Relaxed structures from a DFT study of the reaction O-H* + ZnMe2 → O-ZnMe* + CH4 (first ligand exchange) on hydroxylated wurtzite ZnO(0001), with 5.6 bridging OH per nm²

They can include metastable forms and reference structures, such as a clean host or a free molecule. Learned potentials proposed many of the starting structures, and made any amorphous part.

A slab (C2H18O54Zn49), relaxed in r2SCAN+rVV10 with the first 54 atoms held:
123
Lattice="11.174 0 0 -5.587 9.677 0 0 0 27.5" pbc="T T F"
H 0.863 1.576 6
H 6.45 1.576 6
H 0.863 4.802 6
H 6.45 4.801 6
H 0.863 8.027 6
H 6.45 8.027 6
O 0.86 1.577 6.964
O 6.447 1.577 6.964
O 3.672 3.197 6.997
O 9.259 3.197 6.997
O 0.86 4.803 6.964
O 6.447 4.803 6.964
O -1.915 6.423 6.997
O 3.672 6.423 6.997
O 0.86 8.028 6.964
O 6.447 8.029 6.964
O -1.915 9.648 6.997
O 3.672 9.649 6.997
Zn 4.475 1.585 7.592
Zn 10.062 1.585 7.592
Zn 1.898 3.19 7.625
Zn 7.486 3.19 7.625
Zn -1.112 4.81 7.592
Zn 4.475 4.81 7.592
Zn -3.689 6.416 7.625
Zn 1.899 6.416 7.625
Zn -1.112 8.036 7.592
Zn 4.475 8.036 7.592
Zn -3.689 9.642 7.625
Zn 1.898 9.642 7.625
O 4.606 1.587 9.586
O 10.193 1.587 9.586
O 1.751 3.179 9.559
O 7.339 3.179 9.559
O -0.981 4.812 9.586
O 4.606 4.812 9.586
O 1.752 6.405 9.559
O 7.339 6.405 9.559
O -0.981 8.038 9.586
O 4.606 8.038 9.586
O -3.836 9.63 9.559
O 1.751 9.63 9.559
Zn 3.638 3.2 10.166
Zn 9.225 3.2 10.166
Zn -1.949 6.425 10.166
Zn 3.638 6.425 10.166
Zn -1.949 9.651 10.166
Zn 3.638 9.651 10.166
Zn 0.864 1.565 10.272
Zn 6.451 1.565 10.272
Zn 0.864 4.791 10.272
Zn 6.451 4.79 10.272
Zn 0.864 8.016 10.272
Zn 6.451 8.016 10.272
O 3.611 3.191 12.131
O 3.59 6.413 12.127
O -1.935 9.579 12.139
O 3.59 9.653 12.136
O 0.836 1.576 12.21
O 6.468 1.648 12.212
O 9.22 3.192 12.162
O 0.881 4.761 12.235
O 6.45 4.827 12.222
O -1.952 6.459 12.153
O 6.435 8.015 12.18
O 0.879 8.006 12.26
Zn 4.552 1.56 12.671
Zn -1.028 4.833 12.732
Zn 4.55 8.024 12.72
Zn 7.343 0.004 12.843
Zn 10.134 1.556 12.804
Zn 4.546 4.819 12.758
Zn -3.805 9.624 12.803
Zn 1.806 3.134 12.909
Zn 7.4 3.254 12.912
Zn 1.801 6.367 12.927
Zn 7.382 6.447 12.891
Zn -0.993 8.011 12.897
O 4.542 1.5 14.599
O 4.547 8.042 14.635
O 4.481 4.819 14.693
O -1.036 4.892 14.683
O -3.82 9.619 14.709
O 7.249 0.144 14.815
O 10.063 1.502 14.78
O 7.381 6.5 14.831
O 1.85 3.033 14.902
O 7.437 3.363 14.924
O 1.773 6.252 14.928
O -0.873 8.004 14.937
Zn 3.753 3.138 15.343
Zn 3.566 9.557 15.344
Zn -1.984 9.655 15.304
Zn 6.324 1.779 15.364
Zn -1.825 3.227 15.359
Zn 0.781 4.615 15.377
Zn 1.045 8.03 15.443
Zn 6.284 4.937 15.492
Zn -1.96 6.413 15.514
Zn 3.709 6.493 15.536
Zn 6.321 8.071 15.536
Zn 0.737 1.455 15.587
O 2.753 8.168 16.643
O 5.307 2.971 16.698
O -0.208 3.281 16.679
O 5.423 6.355 16.722
O -5.044 9.597 16.936
H -3.031 5.315 17.21
O -2.216 9.45 17.259
H -3.187 9.427 17.371
H 5.119 2.65 17.585
H -0.266 3.359 17.635
C -2.259 5.99 17.603
Zn -1.197 7.859 17.574
H 2.607 8.227 17.591
H 5.392 6.283 17.68
H 5.5 9.569 17.662
H -1.503 5.36 18.074
H -2.806 6.521 18.397
H 1.114 7.003 18.434
C 0.429 7.822 18.667
H 0.975 8.768 18.668
H 0.073 7.661 19.691

A slab (C2H18O54Zn49), relaxed in r2SCAN+rVV10 with the first 54 atoms held:
123
Lattice="11.174 0 0 -5.587 9.677 0 0 0 27.5" pbc="T T F"
H 0.863 1.576 6
H 6.45 1.576 6
H 0.863 4.802 6
H 6.45 4.801 6
H 0.863 8.027 6
H 6.45 8.027 6
O 0.86 1.577 6.964
O 6.447 1.577 6.964
O 3.672 3.197 6.997
O 9.259 3.197 6.997
O 0.86 4.803 6.964
O 6.447 4.803 6.964
O -1.915 6.423 6.997
O 3.672 6.423 6.997
O 0.86 8.028 6.964
O 6.447 8.029 6.964
O -1.915 9.648 6.997
O 3.672 9.649 6.997
Zn 4.475 1.585 7.592
Zn 10.062 1.585 7.592
Zn 1.898 3.19 7.625
Zn 7.486 3.19 7.625
Zn -1.112 4.81 7.592
Zn 4.475 4.81 7.592
Zn -3.689 6.416 7.625
Zn 1.899 6.416 7.625
Zn -1.112 8.036 7.592
Zn 4.475 8.036 7.592
Zn -3.689 9.642 7.625
Zn 1.898 9.642 7.625
O 4.606 1.587 9.586
O 10.193 1.587 9.586
O 1.751 3.179 9.559
O 7.339 3.179 9.559
O -0.981 4.812 9.586
O 4.606 4.812 9.586
O 1.752 6.405 9.559
O 7.339 6.405 9.559
O -0.981 8.038 9.586
O 4.606 8.038 9.586
O -3.836 9.63 9.559
O 1.751 9.63 9.559
Zn 3.638 3.2 10.166
Zn 9.225 3.2 10.166
Zn -1.949 6.425 10.166
Zn 3.638 6.425 10.166
Zn -1.949 9.651 10.166
Zn 3.638 9.651 10.166
Zn 0.864 1.565 10.272
Zn 6.451 1.565 10.272
Zn 0.864 4.791 10.272
Zn 6.451 4.79 10.272
Zn 0.864 8.016 10.272
Zn 6.451 8.016 10.272
O 3.602 3.184 12.125
O 9.179 3.204 12.126
O -2.017 6.421 12.121
O 3.567 6.417 12.142
O -2 9.632 12.127
O 3.606 9.653 12.126
O 0.89 1.555 12.223
O 6.474 1.595 12.224
O 0.891 4.796 12.243
O 6.457 4.8 12.222
O 0.896 8.028 12.247
O 6.456 8.03 12.225
Zn 4.56 1.564 12.686
Zn 10.153 1.596 12.69
Zn -1.038 4.821 12.687
Zn 4.553 4.807 12.702
Zn -1.036 8.02 12.684
Zn 4.552 8.027 12.704
Zn 1.797 3.158 12.916
Zn 7.346 6.415 12.946
Zn 1.802 9.67 12.906
Zn 7.377 3.209 12.955
Zn 1.774 6.407 12.971
Zn -3.802 9.621 12.965
O 4.55 1.521 14.613
O 10.142 1.632 14.616
O 4.491 4.797 14.629
O -1.037 4.868 14.612
O -1.018 7.985 14.611
O 4.48 8.028 14.63
O 7.419 0.044 14.916
O 1.83 3.114 14.914
O 7.41 3.228 14.944
O 7.312 6.417 14.921
O -3.77 9.602 14.961
O 1.722 6.407 15.071
Zn 9.328 0.012 15.314
Zn 3.732 3.144 15.312
Zn -1.852 3.247 15.343
Zn -1.957 6.421 15.345
Zn -1.863 9.591 15.342
Zn 3.689 6.409 15.36
Zn 0.754 8.137 15.399
Zn 6.294 1.624 15.533
Zn 0.719 4.692 15.45
Zn 0.702 1.54 15.573
Zn 6.248 4.808 15.606
Zn 6.238 8.017 15.61
O 10.876 0.005 16.671
O 5.289 3.128 16.665
O -0.24 3.302 16.671
O 5.25 6.407 16.71
O -0.279 9.478 16.701
O -1.291 6.486 17.193
H -1.021 7.405 17.32
H 7.914 3.771 17.485
H 10.83 0.01 17.631
H 5.247 3.146 17.625
H -0.422 3.52 17.59
H 5.201 6.427 17.671
H -3.445 8.847 17.741
H -0.33 9.566 17.657
Zn -3.088 6.302 18.189
C 7.877 4.36 18.41
C -3.537 8.174 18.605
H 6.967 4.062 18.939
H 8.725 4.03 19.023
H -4.536 8.325 19.026
H -2.82 8.534 19.353

A slab (C2H18O54Zn49), relaxed in r2SCAN+rVV10 with the first 54 atoms held:
123
Lattice="11.174 0 0 -5.587 9.677 0 0 0 27.5" pbc="T T F"
H 0.863 1.576 6
H 6.45 1.576 6
H 0.863 4.802 6
H 6.45 4.801 6
H 0.863 8.027 6
H 6.45 8.027 6
O 0.86 1.577 6.964
O 6.447 1.577 6.964
O 3.672 3.197 6.997
O 9.259 3.197 6.997
O 0.86 4.803 6.964
O 6.447 4.803 6.964
O -1.915 6.423 6.997
O 3.672 6.423 6.997
O 0.86 8.028 6.964
O 6.447 8.029 6.964
O -1.915 9.648 6.997
O 3.672 9.649 6.997
Zn 4.475 1.585 7.592
Zn 10.062 1.585 7.592
Zn 1.898 3.19 7.625
Zn 7.486 3.19 7.625
Zn -1.112 4.81 7.592
Zn 4.475 4.81 7.592
Zn -3.689 6.416 7.625
Zn 1.899 6.416 7.625
Zn -1.112 8.036 7.592
Zn 4.475 8.036 7.592
Zn -3.689 9.642 7.625
Zn 1.898 9.642 7.625
O 4.606 1.587 9.586
O 10.193 1.587 9.586
O 1.751 3.179 9.559
O 7.339 3.179 9.559
O -0.981 4.812 9.586
O 4.606 4.812 9.586
O 1.752 6.405 9.559
O 7.339 6.405 9.559
O -0.981 8.038 9.586
O 4.606 8.038 9.586
O -3.836 9.63 9.559
O 1.751 9.63 9.559
Zn 3.638 3.2 10.166
Zn 9.225 3.2 10.166
Zn -1.949 6.425 10.166
Zn 3.638 6.425 10.166
Zn -1.949 9.651 10.166
Zn 3.638 9.651 10.166
Zn 0.864 1.565 10.272
Zn 6.451 1.565 10.272
Zn 0.864 4.791 10.272
Zn 6.451 4.79 10.272
Zn 0.864 8.016 10.272
Zn 6.451 8.016 10.272
O 3.597 3.196 12.119
O 9.182 3.216 12.133
O -1.994 6.414 12.134
O 3.556 6.418 12.136
O -2.003 9.634 12.127
O 3.597 9.643 12.12
O 0.885 1.552 12.217
O 6.478 1.596 12.219
O 0.891 4.791 12.244
O 6.462 4.813 12.23
O 0.89 8.031 12.242
O 6.463 8.011 12.229
Zn 4.56 1.575 12.661
Zn 10.144 1.589 12.668
Zn -1.022 4.818 12.731
Zn 4.55 4.817 12.692
Zn -1.032 8.026 12.699
Zn 4.549 8.021 12.69
Zn 1.794 3.155 12.915
Zn 7.372 3.208 12.946
Zn -3.81 9.619 12.947
Zn 1.794 9.666 12.915
Zn 1.762 6.41 12.977
Zn 7.378 6.412 12.966
O 4.54 1.57 14.579
O 10.116 1.592 14.585
O 4.496 4.821 14.62
O -1.027 8.034 14.631
O 4.495 8.014 14.616
O -0.991 4.837 14.672
O 7.406 0.057 14.916
O 1.829 3.064 14.909
O 7.39 3.233 14.943
O -3.798 9.592 14.946
O 1.721 6.417 15.042
O 7.406 6.412 14.96
Zn 3.735 3.176 15.311
Zn 9.29 3.204 15.322
Zn -1.897 9.655 15.306
Zn 3.729 9.656 15.314
Zn -1.853 6.425 15.391
Zn 3.683 6.419 15.369
Zn 6.261 1.632 15.547
Zn 0.759 4.595 15.527
Zn 0.726 8.192 15.474
Zn 0.661 1.504 15.564
Zn 6.257 4.826 15.571
Zn 6.25 7.995 15.571
O 5.217 0.008 16.685
O -0.361 3.115 16.672
O 5.306 3.187 16.679
O 5.295 6.412 16.698
O 5.292 9.627 16.681
O -0.711 6.559 17.079
H 1.942 3.66 17.375
Zn 1.314 6.403 17.409
H 2.02 9.054 17.416
H -0.929 7.414 17.469
H 10.704 -0.001 17.625
H 5.198 0.084 17.643
H 5.142 3.176 17.625
H -0.423 3.292 17.615
H 5.184 6.429 17.652
C 2.104 4.618 17.871
H 3.186 4.788 17.901
C 2.133 8.133 17.994
H 3.209 7.962 18.116
H 1.769 4.474 18.907
H 1.726 8.35 18.99

A slab (C2H18O54Zn49), relaxed in r2SCAN+rVV10 with the first 54 atoms held:
123
Lattice="11.174 0 0 -5.587 9.677 0 0 0 27.5" pbc="T T F"
H 0.863 1.576 6
H 6.45 1.576 6
H 0.863 4.802 6
H 6.45 4.802 6
H 0.863 8.027 6
H 6.45 8.027 6
O 0.86 1.577 6.964
O 6.447 1.577 6.964
O 3.672 3.197 6.997
O 9.259 3.197 6.997
O 0.86 4.803 6.964
O 6.447 4.803 6.964
O -1.915 6.423 6.997
O 3.672 6.423 6.997
O 0.86 8.028 6.964
O 6.447 8.029 6.964
O -1.915 9.648 6.997
O 3.672 9.648 6.997
Zn 4.475 1.585 7.592
Zn 10.062 1.585 7.592
Zn 1.898 3.19 7.626
Zn 7.486 3.19 7.626
Zn -1.112 4.81 7.592
Zn 4.475 4.81 7.592
Zn -3.688 6.416 7.626
Zn 1.898 6.416 7.626
Zn -1.112 8.036 7.592
Zn 4.475 8.036 7.592
Zn -3.688 9.642 7.626
Zn 1.898 9.642 7.626
O 4.606 1.587 9.586
O 10.193 1.587 9.586
O 1.752 3.179 9.559
O 7.339 3.179 9.559
O -0.981 4.812 9.586
O 4.606 4.812 9.586
O 1.752 6.405 9.559
O 7.339 6.405 9.559
O -0.981 8.038 9.586
O 4.606 8.038 9.586
O -3.836 9.63 9.559
O 1.752 9.63 9.559
Zn 3.638 3.2 10.166
Zn 9.225 3.2 10.166
Zn -1.949 6.425 10.166
Zn 3.638 6.425 10.166
Zn -1.949 9.651 10.166
Zn 3.638 9.651 10.166
Zn 0.864 1.565 10.272
Zn 6.451 1.565 10.272
Zn 0.864 4.791 10.272
Zn 6.451 4.79 10.272
Zn 0.864 8.016 10.272
Zn 6.451 8.016 10.272
O 3.609 3.182 12.122
O 9.179 3.209 12.131
O -2.007 6.423 12.129
O 3.567 6.423 12.136
O -1.979 9.609 12.142
O 3.605 9.659 12.121
O 0.893 1.555 12.223
O 6.479 1.594 12.219
O 0.899 4.797 12.243
O 6.452 4.787 12.214
O 6.451 8.045 12.213
O 0.87 8.028 12.257
Zn 4.567 1.561 12.681
Zn 10.153 1.598 12.686
Zn -1.029 4.822 12.691
Zn 4.549 4.813 12.7
Zn 4.549 8.033 12.696
Zn -1.041 8.001 12.777
Zn 1.807 3.158 12.903
Zn 7.335 6.416 12.899
Zn 1.799 9.664 12.902
Zn 7.372 3.204 12.962
Zn 1.777 6.42 12.97
Zn -3.788 9.622 12.957
O 4.558 1.539 14.605
O 10.151 1.641 14.616
O 4.481 4.822 14.623
O -1.001 4.858 14.622
O 4.48 8.045 14.619
O -1.047 7.917 14.741
O 7.252 6.43 14.847
O 7.437 0.034 14.892
O 1.849 3.112 14.907
O -3.75 9.61 14.949
O 7.406 3.229 14.957
O 1.732 6.425 15.045
Zn 9.332 0.021 15.309
Zn -1.858 3.247 15.325
Zn 3.757 3.162 15.304
Zn 0.776 4.695 15.4
Zn -2.052 6.352 15.373
Zn 3.692 6.433 15.372
Zn -1.841 9.611 15.364
Zn 0.722 1.542 15.543
Zn 0.766 8.156 15.461
Zn 6.298 1.629 15.569
Zn 6.246 4.841 15.599
Zn 6.242 8.029 15.568
O -0.175 9.673 16.645
O 10.901 0.025 16.669
O 5.304 3.212 16.68
O -0.236 3.338 16.696
O 5.258 6.45 16.707
O -2.062 5.768 17.245
H -1.445 5.023 17.261
H 5.193 3.211 17.635
H -3.209 8.702 17.569
H -0.312 9.6 17.596
H 5.261 9.671 17.628
H -0.216 3.261 17.655
H 5.182 6.458 17.665
H 0.991 5.816 17.84
H 1.505 7.503 17.871
Zn -1.123 7.318 18.164
C 0.784 6.793 18.298
C -2.606 8.574 18.48
H -2.344 9.578 18.828
H -3.28 8.137 19.226
H 1.062 6.705 19.355

A slab (CH14O54Zn49), relaxed in r2SCAN+rVV10 with the first 54 atoms held:
118
Lattice="11.174 0 0 -5.587 9.677 0 0 0 27.5" pbc="T T F"
H 0.863 1.576 6
H 6.45 1.576 6
H 0.863 4.802 6
H 6.45 4.801 6
H 0.863 8.027 6
H 6.45 8.027 6
O 0.86 1.577 6.964
O 6.447 1.577 6.964
O 3.672 3.197 6.997
O 9.259 3.197 6.997
O 0.86 4.803 6.964
O 6.447 4.803 6.964
O -1.915 6.423 6.997
O 3.672 6.423 6.997
O 0.86 8.028 6.964
O 6.447 8.029 6.964
O -1.915 9.648 6.997
O 3.672 9.649 6.997
Zn 4.475 1.585 7.592
Zn 10.062 1.585 7.592
Zn 1.898 3.19 7.625
Zn 7.486 3.19 7.625
Zn -1.112 4.81 7.592
Zn 4.475 4.81 7.592
Zn -3.689 6.416 7.625
Zn 1.899 6.416 7.625
Zn -1.112 8.036 7.592
Zn 4.475 8.036 7.592
Zn -3.689 9.642 7.625
Zn 1.898 9.642 7.625
O 4.606 1.587 9.586
O 10.193 1.587 9.586
O 1.751 3.179 9.559
O 7.339 3.179 9.559
O -0.981 4.812 9.586
O 4.606 4.812 9.586
O 1.752 6.405 9.559
O 7.339 6.405 9.559
O -0.981 8.038 9.586
O 4.606 8.038 9.586
O -3.836 9.63 9.559
O 1.751 9.63 9.559
Zn 3.638 3.2 10.166
Zn 9.225 3.2 10.166
Zn -1.949 6.425 10.166
Zn 3.638 6.425 10.166
Zn -1.949 9.651 10.166
Zn 3.638 9.651 10.166
Zn 0.864 1.565 10.272
Zn 6.451 1.565 10.272
Zn 0.864 4.791 10.272
Zn 6.451 4.79 10.272
Zn 0.864 8.016 10.272
Zn 6.451 8.016 10.272
O 3.601 3.186 12.121
O 9.176 3.214 12.142
O -2.021 6.41 12.115
O 3.561 6.419 12.143
O -1.993 9.633 12.122
O 3.613 9.658 12.123
O 0.893 1.551 12.223
O 6.48 1.596 12.218
O 6.454 4.783 12.226
O 0.9 8.033 12.238
O 6.459 8.029 12.223
O 0.876 4.801 12.258
Zn 4.569 1.567 12.68
Zn 10.154 1.602 12.687
Zn -1.049 4.83 12.73
Zn 4.548 4.809 12.696
Zn -1.035 8.011 12.666
Zn 4.552 8.029 12.694
Zn 1.798 3.159 12.901
Zn 7.345 6.406 12.93
Zn 1.805 9.673 12.908
Zn 7.37 3.193 12.986
Zn 1.766 6.42 12.978
Zn -3.788 9.619 12.962
O 4.55 1.538 14.598
O 10.163 1.644 14.617
O 4.471 4.804 14.625
O -1.028 7.941 14.578
O 4.494 8.031 14.622
O -1.06 4.896 14.676
O 7.454 0.049 14.895
O 1.831 3.117 14.904
O 7.285 6.396 14.899
O 7.394 3.202 14.988
O -3.744 9.594 14.957
O 1.714 6.423 15.077
Zn 9.346 0.017 15.301
Zn 3.739 3.141 15.305
Zn -1.864 3.238 15.341
Zn -1.813 9.578 15.333
Zn 0.737 4.688 15.408
Zn 3.684 6.424 15.357
Zn -1.999 6.463 15.392
Zn 0.728 8.177 15.424
Zn 0.729 1.532 15.551
Zn 6.25 1.541 15.632
Zn 6.23 4.793 15.564
Zn 6.255 8.009 15.564
O 5.277 3.14 16.695
O -0.236 3.303 16.684
O 5.252 6.41 16.713
O -0.232 9.499 16.656
O 5.324 9.675 16.676
O -1.601 6.926 17.262
H 10.796 0.024 17.63
H 5.136 3.078 17.644
H -0.322 3.423 17.634
H 5.138 6.409 17.667
H -2.03 6.376 17.922
Zn -0.94 8.654 18.146
C -1.36 8.69 20.037
H -2.372 9.074 20.193
H -1.323 7.683 20.459
H -0.678 9.32 20.611

A slab (CH14O54Zn49), relaxed in r2SCAN+rVV10 with the first 54 atoms held:
118
Lattice="11.174 0 0 -5.587 9.677 0 0 0 27.5" pbc="T T F"
H 0.863 1.576 6
H 6.45 1.576 6
H 0.863 4.802 6
H 6.45 4.801 6
H 0.863 8.027 6
H 6.45 8.027 6
O 0.86 1.577 6.964
O 6.447 1.577 6.964
O 3.672 3.197 6.997
O 9.259 3.197 6.997
O 0.86 4.803 6.964
O 6.447 4.803 6.964
O -1.915 6.423 6.997
O 3.672 6.423 6.997
O 0.86 8.028 6.964
O 6.447 8.029 6.964
O -1.915 9.648 6.997
O 3.672 9.649 6.997
Zn 4.475 1.585 7.592
Zn 10.062 1.585 7.592
Zn 1.898 3.19 7.625
Zn 7.486 3.19 7.625
Zn -1.112 4.81 7.592
Zn 4.475 4.81 7.592
Zn -3.689 6.416 7.625
Zn 1.899 6.416 7.625
Zn -1.112 8.036 7.592
Zn 4.475 8.036 7.592
Zn -3.689 9.642 7.625
Zn 1.898 9.642 7.625
O 4.606 1.587 9.586
O 10.193 1.587 9.586
O 1.751 3.179 9.559
O 7.339 3.179 9.559
O -0.981 4.812 9.586
O 4.606 4.812 9.586
O 1.752 6.405 9.559
O 7.339 6.405 9.559
O -0.981 8.038 9.586
O 4.606 8.038 9.586
O -3.836 9.63 9.559
O 1.751 9.63 9.559
Zn 3.638 3.2 10.166
Zn 9.225 3.2 10.166
Zn -1.949 6.425 10.166
Zn 3.638 6.425 10.166
Zn -1.949 9.651 10.166
Zn 3.638 9.651 10.166
Zn 0.864 1.565 10.272
Zn 6.451 1.565 10.272
Zn 0.864 4.791 10.272
Zn 6.451 4.79 10.272
Zn 0.864 8.016 10.272
Zn 6.451 8.016 10.272
O 3.613 3.179 12.123
O 9.181 3.204 12.122
O -2.021 6.427 12.115
O 3.56 6.418 12.143
O -1.998 9.623 12.142
O 3.601 9.651 12.121
O 0.893 1.554 12.218
O 6.48 1.599 12.223
O 0.899 4.794 12.238
O 6.459 4.797 12.223
O 6.454 8.042 12.226
O 0.876 8.026 12.257
Zn 4.567 1.559 12.686
Zn 10.156 1.594 12.68
Zn -1.035 4.826 12.667
Zn 4.552 4.809 12.693
Zn -1.049 8.007 12.731
Zn 4.549 8.028 12.696
Zn 1.804 3.154 12.908
Zn 7.346 6.42 12.931
Zn 1.799 9.668 12.901
Zn 7.386 3.208 12.962
Zn 1.766 6.407 12.978
Zn -3.805 9.633 12.985
O 4.577 1.513 14.617
O 10.138 1.621 14.598
O 4.495 4.806 14.621
O -1.027 4.894 14.578
O 4.473 8.031 14.624
O -1.06 7.94 14.678
O 7.42 0.036 14.904
O 1.868 3.105 14.894
O 7.287 6.433 14.901
O 7.431 3.236 14.958
O -3.78 9.628 14.988
O 1.715 6.409 15.077
Zn 9.328 0.017 15.304
Zn 3.76 3.142 15.298
Zn -1.812 3.258 15.333
Zn -1.864 9.597 15.338
Zn 0.729 4.657 15.427
Zn -1.996 6.371 15.394
Zn 3.685 6.412 15.355
Zn 0.738 8.144 15.411
Zn 0.664 1.615 15.631
Zn 6.317 1.622 15.55
Zn 6.255 4.822 15.567
Zn 6.231 8.038 15.565
O 10.865 0.019 16.695
O 5.324 3.164 16.675
O -0.231 3.336 16.655
O 5.253 6.428 16.713
O -0.231 9.534 16.684
O -1.588 5.91 17.264
H 10.723 0.08 17.643
H 5.205 3.143 17.628
H -0.31 9.424 17.636
H 5.138 6.435 17.667
H -2.001 6.471 17.925
Zn -0.93 4.181 18.149
C -1.335 4.142 20.042
H 8.77 3.975 20.194
H -1.084 5.097 20.51
H -0.798 3.356 20.576

A slab (CH14O54Zn49), relaxed in r2SCAN+rVV10 with the first 54 atoms held:
118
Lattice="11.174 0 0 -5.587 9.677 0 0 0 27.5" pbc="T T F"
H 0.863 1.576 6
H 6.45 1.576 6
H 0.863 4.802 6
H 6.45 4.801 6
H 0.863 8.027 6
H 6.45 8.027 6
O 0.86 1.577 6.964
O 6.447 1.577 6.964
O 3.672 3.197 6.997
O 9.259 3.197 6.997
O 0.86 4.803 6.964
O 6.447 4.803 6.964
O -1.915 6.423 6.997
O 3.672 6.423 6.997
O 0.86 8.028 6.964
O 6.447 8.029 6.964
O -1.915 9.648 6.997
O 3.672 9.649 6.997
Zn 4.475 1.585 7.592
Zn 10.062 1.585 7.592
Zn 1.898 3.19 7.625
Zn 7.486 3.19 7.625
Zn -1.112 4.81 7.592
Zn 4.475 4.81 7.592
Zn -3.689 6.416 7.625
Zn 1.899 6.416 7.625
Zn -1.112 8.036 7.592
Zn 4.475 8.036 7.592
Zn -3.689 9.642 7.625
Zn 1.898 9.642 7.625
O 4.606 1.587 9.586
O 10.193 1.587 9.586
O 1.751 3.179 9.559
O 7.339 3.179 9.559
O -0.981 4.812 9.586
O 4.606 4.812 9.586
O 1.752 6.405 9.559
O 7.339 6.405 9.559
O -0.981 8.038 9.586
O 4.606 8.038 9.586
O -3.836 9.63 9.559
O 1.751 9.63 9.559
Zn 3.638 3.2 10.166
Zn 9.225 3.2 10.166
Zn -1.949 6.425 10.166
Zn 3.638 6.425 10.166
Zn -1.949 9.651 10.166
Zn 3.638 9.651 10.166
Zn 0.864 1.565 10.272
Zn 6.451 1.565 10.272
Zn 0.864 4.791 10.272
Zn 6.451 4.79 10.272
Zn 0.864 8.016 10.272
Zn 6.451 8.016 10.272
O 3.599 3.186 12.119
O 9.178 3.215 12.144
O -2.022 6.409 12.116
O 3.56 6.42 12.143
O -1.992 9.632 12.122
O 3.615 9.659 12.123
O 0.893 1.551 12.223
O 6.482 1.596 12.217
O 6.455 4.783 12.226
O 0.901 8.033 12.237
O 6.459 8.028 12.222
O 0.873 4.801 12.259
Zn 4.57 1.568 12.675
Zn 10.155 1.603 12.689
Zn -1.051 4.832 12.738
Zn 4.548 4.809 12.693
Zn -1.034 8.009 12.665
Zn 4.552 8.029 12.694
Zn 1.797 3.159 12.901
Zn 7.345 6.406 12.932
Zn 1.806 9.672 12.907
Zn 7.37 3.193 12.987
Zn 1.766 6.42 12.978
Zn -3.788 9.618 12.959
O 4.553 1.54 14.593
O 10.167 1.646 14.62
O 4.47 4.801 14.62
O -1.023 7.937 14.577
O 4.498 8.029 14.623
O -1.064 4.903 14.687
O 7.46 0.048 14.892
O 1.831 3.116 14.904
O 7.281 6.394 14.901
O 7.395 3.201 14.99
O -3.739 9.592 14.953
O 1.715 6.421 15.078
Zn 9.351 0.016 15.298
Zn 3.738 3.139 15.303
Zn -1.863 3.239 15.344
Zn -1.808 9.578 15.32
Zn 0.737 4.686 15.41
Zn 3.685 6.421 15.351
Zn -2.002 6.472 15.401
Zn 0.733 8.177 15.427
Zn 0.735 1.527 15.552
Zn 6.252 1.538 15.63
Zn 6.227 4.789 15.563
Zn 6.258 8.007 15.57
O -0.222 9.499 16.645
O 5.274 3.14 16.694
O -0.234 3.304 16.688
O 5.247 6.4 16.713
O 5.334 9.668 16.673
O -1.683 6.993 17.277
H 10.823 0.012 17.629
H 5.132 3.082 17.643
H -0.318 3.42 17.638
H 5.11 6.374 17.663
H -2.174 6.478 17.923
Zn -1.04 8.736 18.129
C -1.521 9.001 19.99
H 3.279 0.079 20.08
H -1.889 8.083 20.453
H -0.666 9.353 20.572
